Relaxed structures: P-3m1 Sb2Te(0001) on R-3c InF3(01-12)

7 cells of Sb2Te(0001) on 4 of InF3(01-12), with [1-540] along [01-1-1]; the film is strained by +2.8% and +0.7% in the plane and −2.4% along its normal. The learned potential PET-MAD placed the film on the substrate, for up to three pairs of terminations. DFT then relaxed up to 6 Å on each side of the interface, with the rest of the substrate held and the rest of the film rigid, and the same atoms of each slab alone.

The interface (120 F, 40 In, 42 Sb and 21 Te atoms), relaxed in r2SCAN+rVV10:
223
Lattice="0 11.4923 0 -10.1654 -5.7461 0 0 0 50.4" pbc="T T F"
F -8.516 -0.284 7.59
F -3.433 -0.284 7.59
F -8.516 5.462 7.59
F -3.433 5.462 7.59
F -6.616 -2.231 8.762
F -6.616 3.515 8.762
F -1.533 3.515 8.762
F -1.533 9.261 8.762
F -5.899 0.676 8.851
F -0.817 0.676 8.851
F -5.899 6.422 8.851
F -0.817 6.422 8.851
In -7.623 -0.443 9.314
In -2.54 -0.443 9.314
In -7.623 5.303 9.314
In -2.54 5.303 9.314
In -5.114 2.406 9.562
In -0.031 2.406 9.562
In -5.114 8.152 9.562
In -0.031 8.152 9.562
F -8.46 -4.334 9.969
F -9.242 -1.615 10.041
F -4.16 -1.615 10.041
F -8.46 1.412 9.969
F -3.377 1.412 9.969
F -9.242 4.131 10.041
F -4.16 4.131 10.041
F -3.377 7.158 9.969
F -6.916 -0.707 11.281
F -1.833 -0.707 11.281
F -6.916 5.039 11.281
F -1.833 5.039 11.281
F -5.972 2.148 11.406
F -0.889 2.148 11.406
F -5.972 7.894 11.406
F -0.889 7.894 11.406
F -8.513 -2.78 12.644
F -9.293 0.094 12.64
F -4.21 0.094 12.64
F -8.513 2.967 12.644
F -3.43 2.967 12.644
F -9.293 5.84 12.64
F -4.21 5.84 12.64
F -3.43 8.713 12.644
In -7.624 -0.998 13.245
In -2.541 -0.998 13.245
In -5.083 1.875 13.245
In 0 1.875 13.245
In -7.624 4.749 13.245
In -2.541 4.749 13.245
In -5.083 7.622 13.245
In 0 7.622 13.245
F -5.951 -2.078 13.845
F -6.756 0.795 13.845
F -1.673 0.795 13.845
F -5.951 3.668 13.845
F -0.868 3.668 13.845
F -6.756 6.541 13.845
F -1.673 6.541 13.845
F -0.868 9.414 13.845
F -9.36 -4.183 15.137
F -8.43 -1.31 15.137
F -3.347 -1.31 15.137
F -9.36 1.563 15.137
F -4.277 1.563 15.137
F -8.43 4.436 15.137
F -3.347 4.436 15.137
F -4.277 7.309 15.137
F -6.756 -3.416 16.43
F -5.951 -0.542 16.43
F -6.756 2.33 16.43
F -1.673 2.33 16.43
F -5.951 5.204 16.43
F -0.868 5.204 16.43
F -1.673 8.077 16.43
F -0.868 10.95 16.43
In -7.624 -1.623 17.029
In -5.083 1.25 17.029
In 0 1.25 17.029
In -7.624 4.123 17.029
In -2.541 4.123 17.029
In -5.083 6.996 17.029
In 0 6.996 17.029
In -2.541 9.87 17.029
F -9.297 -2.703 17.629
F -8.492 0.17 17.629
F -3.409 0.17 17.629
F -9.297 3.043 17.629
F -4.215 3.043 17.629
F -8.492 5.916 17.629
F -3.409 5.916 17.629
F -4.215 8.789 17.629
F -6.819 -1.935 18.922
F -5.888 0.938 18.922
F -0.806 0.938 18.922
F -6.819 3.811 18.922
F -1.736 3.811 18.922
F -5.888 6.684 18.922
F -0.806 6.684 18.922
F -1.736 9.557 18.922
F -8.492 -4.041 20.214
F -9.297 -1.168 20.214
F -4.215 -1.168 20.214
F -8.492 1.705 20.214
F -3.409 1.705 20.214
F -9.297 4.579 20.214
F -4.215 4.579 20.214
F -3.409 7.451 20.214
In -7.625 -2.247 20.811
In -5.072 0.624 20.835
In 0 0.615 20.818
In -7.621 3.492 20.801
In -5.08 6.367 20.765
In -0.003 6.369 20.786
In -2.537 9.245 20.8
In -2.552 3.499 20.851
F -1.718 5.337 21.328
F -5.983 -3.377 21.436
F -6.76 -0.451 21.362
F -1.694 -0.448 21.382
F -5.949 2.427 21.398
F -0.89 2.393 21.367
F -6.734 5.274 21.439
F -0.881 8.149 21.42
F -4.298 5.985 22.64
F -8.384 -2.542 22.723
F -9.384 0.294 22.665
F -8.454 3.25 22.683
F -3.344 8.934 22.676
F -9.563 -5.394 22.801
F -4.328 0.38 22.771
F -3.355 3.265 22.788
F -0.952 3.935 23.54
F -6.009 -1.572 23.943
F -6.774 1.132 23.933
F -1.899 6.704 24.029
F -1.004 9.836 24.017
F -6.984 6.802 24.135
F -6.16 3.988 24.224
In -5.248 5.802 24.428
F -1.762 1.268 24.527
In -0.161 5.634 24.47
In -7.592 -2.733 24.63
In -7.838 2.774 24.598
In -2.591 8.608 24.574
In -5.102 0.149 24.713
In -0.098 0.062 24.749
In -2.524 3.191 24.738
F -9.664 1.822 24.884
F -4.436 7.636 24.888
F -9.318 -3.857 25.165
F -3.49 -1.086 25.236
F -8.578 -0.97 25.2
F -4.211 1.988 25.232
F -8.675 4.585 25.299
F -3.75 4.805 25.367
F -1.162 4.504 25.926
F -6.545 -2.744 26.371
F -7.362 2.111 26.46
F -1.893 8.332 26.452
Sb -5.713 0.109 27.739
Sb -1.175 -0.625 27.759
Sb -10.047 0.943 27.858
Sb -6.97 4.36 27.92
Sb -4.275 7.406 27.926
Sb -2.719 3.332 28.004
Sb -8.587 -3.209 28.058
Sb -3.703 -1.509 29.145
Sb -8.101 -0.662 29.346
Sb -5.173 2.534 29.324
Sb -9.45 3.444 29.253
Sb -2.247 5.882 29.408
Sb -0.817 1.707 29.483
Sb -6.603 6.732 29.572
Sb -6.09 -2.29 31.719
Sb -3.2 0.973 31.725
Sb -7.551 1.795 31.724
Sb -0.296 4.269 31.73
Sb -4.66 5.084 31.733
Sb -9.013 5.899 31.742
Sb -1.741 8.367 31.714
Sb -8.517 -3.113 33.219
Sb -1.256 -0.651 33.219
Sb -5.612 0.17 33.219
Sb -9.969 0.991 33.219
Sb -2.708 3.454 33.219
Sb -7.064 4.275 33.219
Sb -4.16 7.558 33.219
Te -3.685 -1.489 35.687
Te -8.041 -0.668 35.687
Te -0.78 1.795 35.687
Te -5.137 2.615 35.687
Te -9.493 3.436 35.687
Te -2.232 5.899 35.687
Te -6.589 6.72 35.687
Sb -6.102 -2.305 37.338
Sb -3.197 0.978 37.338
Sb -7.554 1.799 37.338
Sb -0.293 4.262 37.338
Sb -4.65 5.083 37.338
Sb -9.006 5.904 37.338
Sb -1.745 8.366 37.338
Te -8.506 -3.102 39.217
Te -1.245 -0.64 39.217
Te -5.601 0.181 39.217
Te -9.958 1.002 39.217
Te -2.697 3.465 39.217
Te -7.054 4.285 39.217
Te -4.149 7.569 39.217
Sb -3.658 -1.446 41.141
Sb -8.014 -0.625 41.141
Sb -0.754 1.838 41.141
Sb -5.11 2.659 41.141
Sb -9.467 3.48 41.141
Sb -2.206 5.942 41.141
Sb -6.562 6.763 41.141
Te -6.069 -2.251 42.781
Te -3.165 1.032 42.781
Te -7.522 1.853 42.781
Te -0.261 4.316 42.781
Te -4.617 5.137 42.781
Te -8.974 5.958 42.781
Te -1.713 8.42 42.781

The strained slab of P-3m1 Sb2Te(0001) alone (42 Sb and 21 Te atoms), relaxed in r2SCAN+rVV10:
63
Lattice="0 11.4923 0 -10.1654 -5.7461 0 0 0 28" pbc="T T F"
Sb -8.591 -3.145 6.553
Sb -1.329 -0.682 6.552
Sb -5.686 0.139 6.555
Sb -10.043 0.96 6.553
Sb -2.782 3.423 6.553
Sb -7.139 4.244 6.552
Sb -4.234 7.527 6.551
Sb -3.742 -1.497 8.053
Sb -8.101 -0.675 8.053
Sb -0.839 1.787 8.052
Sb -5.196 2.609 8.053
Sb -9.552 3.429 8.053
Sb -2.292 5.892 8.052
Sb -6.647 6.713 8.052
Sb -6.162 -2.287 10.354
Sb -3.258 0.997 10.354
Sb -7.614 1.818 10.354
Sb -0.353 4.28 10.354
Sb -4.71 5.101 10.354
Sb -9.066 5.922 10.354
Sb -1.805 8.384 10.354
Sb -8.571 -3.099 11.837
Sb -1.31 -0.636 11.837
Sb -5.666 0.184 11.837
Sb -10.023 1.005 11.837
Sb -2.762 3.468 11.837
Sb -7.119 4.289 11.837
Sb -4.214 7.572 11.837
Te -3.739 -1.475 14.305
Te -8.095 -0.654 14.305
Te -0.834 1.809 14.305
Te -5.191 2.63 14.305
Te -9.548 3.45 14.305
Te -2.287 5.913 14.305
Te -6.643 6.734 14.305
Sb -6.156 -2.291 15.956
Sb -3.251 0.992 15.956
Sb -7.608 1.813 15.956
Sb -0.347 4.276 15.956
Sb -4.704 5.097 15.956
Sb -9.06 5.918 15.956
Sb -1.799 8.38 15.956
Te -8.56 -3.088 17.835
Te -1.299 -0.626 17.835
Te -5.656 0.195 17.835
Te -10.012 1.016 17.835
Te -2.751 3.479 17.835
Te -7.108 4.3 17.835
Te -4.203 7.583 17.835
Sb -3.712 -1.431 19.758
Sb -8.069 -0.611 19.758
Sb -0.808 1.852 19.758
Sb -5.164 2.673 19.758
Sb -9.521 3.494 19.758
Sb -2.26 5.956 19.758
Sb -6.617 6.777 19.758
Te -6.124 -2.237 21.399
Te -3.219 1.046 21.399
Te -7.576 1.867 21.399
Te -0.315 4.33 21.399
Te -4.671 5.151 21.399
Te -9.028 5.972 21.399
Te -1.767 8.434 21.399

The interface (120 F, 40 In, 42 Sb and 21 Te atoms), relaxed in r2SCAN+rVV10:
223
Lattice="0 11.4923 0 -10.1654 -5.7461 0 0 0 50.4" pbc="T T F"
F -8.516 -0.284 7.407
F -3.433 -0.284 7.407
F -8.516 5.462 7.407
F -3.433 5.462 7.407
F -6.616 -2.231 8.578
F -6.616 3.515 8.578
F -1.533 3.515 8.578
F -1.533 9.261 8.578
F -5.899 0.676 8.668
F -0.817 0.676 8.668
F -5.899 6.422 8.668
F -0.817 6.422 8.668
In -7.623 -0.443 9.131
In -2.54 -0.443 9.131
In -7.623 5.303 9.131
In -2.54 5.303 9.131
In -5.114 2.406 9.379
In -0.031 2.406 9.379
In -5.114 8.152 9.379
In -0.031 8.152 9.379
F -8.46 -4.334 9.786
F -8.46 1.412 9.786
F -3.377 1.412 9.786
F -3.377 7.158 9.786
F -9.242 -1.615 9.857
F -4.16 -1.615 9.857
F -9.242 4.131 9.857
F -4.16 4.131 9.857
F -6.916 -0.707 11.098
F -1.833 -0.707 11.098
F -6.916 5.039 11.098
F -1.833 5.039 11.098
F -5.972 2.148 11.222
F -0.889 2.148 11.222
F -5.972 7.894 11.222
F -0.889 7.894 11.222
F -8.513 -2.78 12.461
F -9.293 0.094 12.457
F -4.21 0.094 12.457
F -8.513 2.967 12.461
F -3.43 2.967 12.461
F -9.293 5.84 12.457
F -4.21 5.84 12.457
F -3.43 8.713 12.461
In -7.624 -0.998 13.062
In -2.541 -0.998 13.062
In -5.083 1.875 13.062
In 0 1.875 13.062
In -7.624 4.749 13.062
In -2.541 4.749 13.062
In -5.083 7.622 13.062
In 0 7.622 13.062
F -5.951 -2.078 13.661
F -6.756 0.795 13.661
F -1.673 0.795 13.661
F -5.951 3.668 13.661
F -0.868 3.668 13.661
F -6.756 6.541 13.661
F -1.673 6.541 13.661
F -0.868 9.414 13.661
F -9.36 -4.183 14.954
F -8.43 -1.31 14.954
F -3.347 -1.31 14.954
F -9.36 1.563 14.954
F -4.277 1.563 14.954
F -8.43 4.436 14.954
F -3.347 4.436 14.954
F -4.277 7.309 14.954
F -6.756 -3.416 16.246
F -5.951 -0.542 16.246
F -6.756 2.33 16.246
F -1.673 2.33 16.246
F -5.951 5.204 16.246
F -0.868 5.204 16.246
F -1.673 8.077 16.246
F -0.868 10.95 16.246
In -7.624 -1.623 16.846
In -5.083 1.25 16.846
In 0 1.25 16.846
In -7.624 4.123 16.846
In -2.541 4.123 16.846
In -5.083 6.996 16.846
In 0 6.996 16.846
In -2.541 9.87 16.846
F -9.297 -2.703 17.446
F -8.492 0.17 17.446
F -3.409 0.17 17.446
F -9.297 3.043 17.446
F -4.215 3.043 17.446
F -8.492 5.916 17.446
F -3.409 5.916 17.446
F -4.215 8.789 17.446
F -6.819 -1.935 18.738
F -5.888 0.938 18.738
F -0.806 0.938 18.738
F -6.819 3.811 18.738
F -1.736 3.811 18.738
F -5.888 6.684 18.738
F -0.806 6.684 18.738
F -1.736 9.557 18.738
F -8.492 -4.041 20.031
F -9.297 -1.168 20.031
F -4.215 -1.168 20.031
F -8.492 1.705 20.031
F -3.409 1.705 20.031
F -9.297 4.579 20.031
F -4.215 4.579 20.031
F -3.409 7.451 20.031
In -7.625 -2.253 20.625
In -5.08 0.623 20.583
In -7.625 3.495 20.628
In -2.538 3.497 20.625
In -0.002 6.373 20.61
In -2.549 9.237 20.632
In -10.164 -5.134 20.661
In -5.082 6.364 20.668
F -5.954 -3.322 21.219
F -6.718 -0.48 21.246
F -1.704 -0.457 21.183
F -5.981 2.374 21.244
F -0.872 2.412 21.22
F -6.801 5.306 21.168
F -1.682 5.303 21.198
F -0.897 8.138 21.242
F -4.223 0.292 22.434
F -8.415 -2.495 22.538
F -9.373 0.35 22.509
F -8.461 3.111 22.497
F -3.329 3.148 22.51
F -3.367 8.937 22.539
F -9.613 6.01 22.637
F -4.461 6.057 22.629
F -6.063 3.998 23.686
F -0.959 4.07 23.667
F -6.901 6.789 23.766
F -6.877 0.965 23.915
F -1.775 6.77 23.95
F -0.999 9.667 23.913
F -6.063 -1.715 23.987
F -1.847 1.003 24.045
In -5.084 0.048 24.254
In -7.733 -2.924 24.446
In -7.673 2.864 24.391
In -2.567 2.93 24.424
In -0.049 5.759 24.357
In -2.699 8.582 24.47
In -0.156 -0.068 24.63
In -5.321 5.714 24.581
F -9.468 -3.954 24.941
F -4.335 1.839 24.867
F -3.556 -1.036 25.048
F -9.372 1.765 25.034
F -8.516 4.688 24.962
F -3.59 4.654 25.038
F -4.404 7.53 25.01
F -8.698 -1.133 25.116
F -6.68 2.803 26.118
F -1.544 3.04 26.133
F -6.928 -3.332 26.227
F -2.058 8.431 26.353
Te -0.545 10.521 27.54
Te -6.181 5.334 27.57
Te -1.857 5.939 27.77
Te -9.307 -2.83 27.922
Te -4.941 -2.031 27.851
Te -7.812 0.962 27.93
Te -3.579 1.926 27.918
Sb -8.9 6.178 29.283
Sb -4.458 6.896 29.329
Sb -3.049 -0.491 29.438
Sb -7.335 -1.386 29.547
Sb -5.912 2.734 29.451
Sb -1.586 3.588 29.46
Sb -0.058 7.536 29.501
Te -9.784 -0.459 31.364
Te -5.32 0.372 31.376
Te -0.903 1.09 31.394
Te -3.958 4.424 31.409
Te -6.73 7.616 31.411
Te -2.445 8.488 31.441
Te -8.303 3.57 31.468
Sb -9.222 -3.008 33.321
Sb -4.865 -2.187 33.321
Sb -7.77 1.096 33.321
Sb -3.413 1.917 33.321
Sb -6.317 5.201 33.321
Sb -1.961 6.021 33.321
Sb -0.509 10.126 33.321
Te -7.283 -1.372 34.972
Te -2.926 -0.551 34.972
Te -5.83 2.732 34.972
Te -1.474 3.553 34.972
Te -8.735 6.016 34.972
Te -4.378 6.837 34.972
Te -0.022 7.658 34.972
Sb -6.808 -3.819 37.443
Sb -9.712 -0.535 37.443
Sb -5.356 0.286 37.443
Sb -0.999 1.106 37.443
Sb -8.26 3.569 37.443
Sb -3.904 4.39 37.443
Sb -2.451 8.494 37.443
Sb -9.221 -3.008 38.915
Sb -4.864 -2.187 38.915
Sb -7.768 1.096 38.915
Sb -3.412 1.917 38.915
Sb -6.316 5.201 38.915
Sb -1.96 6.021 38.915
Sb -0.507 10.126 38.915
Sb -7.279 -1.382 41.196
Sb -2.922 -0.561 41.196
Sb -5.827 2.722 41.196
Sb -1.47 3.543 41.196
Sb -8.731 6.006 41.196
Sb -4.375 6.827 41.196
Sb -0.018 7.647 41.196
Sb -9.691 -0.577 42.677
Sb -5.334 0.244 42.677
Sb -0.977 1.065 42.677
Sb -8.238 3.527 42.677
Sb -3.882 4.348 42.677
Sb -6.786 7.632 42.677
Sb -2.43 8.453 42.677

The strained slab of P-3m1 Sb2Te(0001) alone (42 Sb and 21 Te atoms), relaxed in r2SCAN+rVV10:
63
Lattice="0 11.4923 0 -10.1654 -5.7461 0 0 0 28" pbc="T T F"
Te -9.38 -3.05 6.566
Te -5.023 -2.228 6.567
Te -7.928 1.055 6.567
Te -3.571 1.875 6.567
Te -6.475 5.159 6.568
Te -2.119 5.98 6.568
Te -0.666 10.084 6.567
Sb -7.461 -1.409 8.202
Sb -3.104 -0.588 8.203
Sb -6.009 2.695 8.203
Sb -1.652 3.516 8.202
Sb -8.913 5.979 8.202
Sb -4.557 6.8 8.203
Sb -0.2 7.621 8.203
Te -6.946 -3.9 10.136
Te -9.85 -0.617 10.136
Te -5.493 0.204 10.136
Te -1.137 1.025 10.137
Te -8.398 3.487 10.136
Te -4.041 4.308 10.136
Te -2.589 8.413 10.137
Sb -9.358 -3.106 12.052
Sb -5.001 -2.285 12.052
Sb -7.906 0.998 12.052
Sb -3.549 1.819 12.052
Sb -6.453 5.103 12.052
Sb -2.097 5.924 12.052
Sb -0.645 10.028 12.052
Te -7.419 -1.47 13.703
Te -3.062 -0.649 13.703
Te -5.966 2.634 13.703
Te -1.61 3.455 13.703
Te -8.871 5.918 13.703
Te -4.514 6.739 13.703
Te -0.158 7.56 13.703
Sb -6.944 -3.917 16.173
Sb -9.848 -0.633 16.173
Sb -5.492 0.188 16.173
Sb -1.135 1.009 16.173
Sb -8.396 3.471 16.173
Sb -4.039 4.292 16.173
Sb -2.587 8.396 16.173
Sb -9.357 -3.106 17.645
Sb -5 -2.285 17.645
Sb -7.904 0.998 17.645
Sb -3.548 1.819 17.645
Sb -6.452 5.103 17.645
Sb -2.095 5.924 17.645
Sb -0.643 10.028 17.645
Sb -7.415 -1.48 19.926
Sb -3.058 -0.659 19.926
Sb -5.963 2.624 19.926
Sb -1.606 3.445 19.926
Sb -8.867 5.908 19.926
Sb -4.511 6.729 19.926
Sb -0.154 7.55 19.926
Sb -9.826 -0.675 21.408
Sb -5.47 0.146 21.408
Sb -1.113 0.967 21.408
Sb -8.374 3.429 21.408
Sb -4.018 4.25 21.408
Sb -6.922 7.534 21.408
Sb -2.566 8.355 21.408
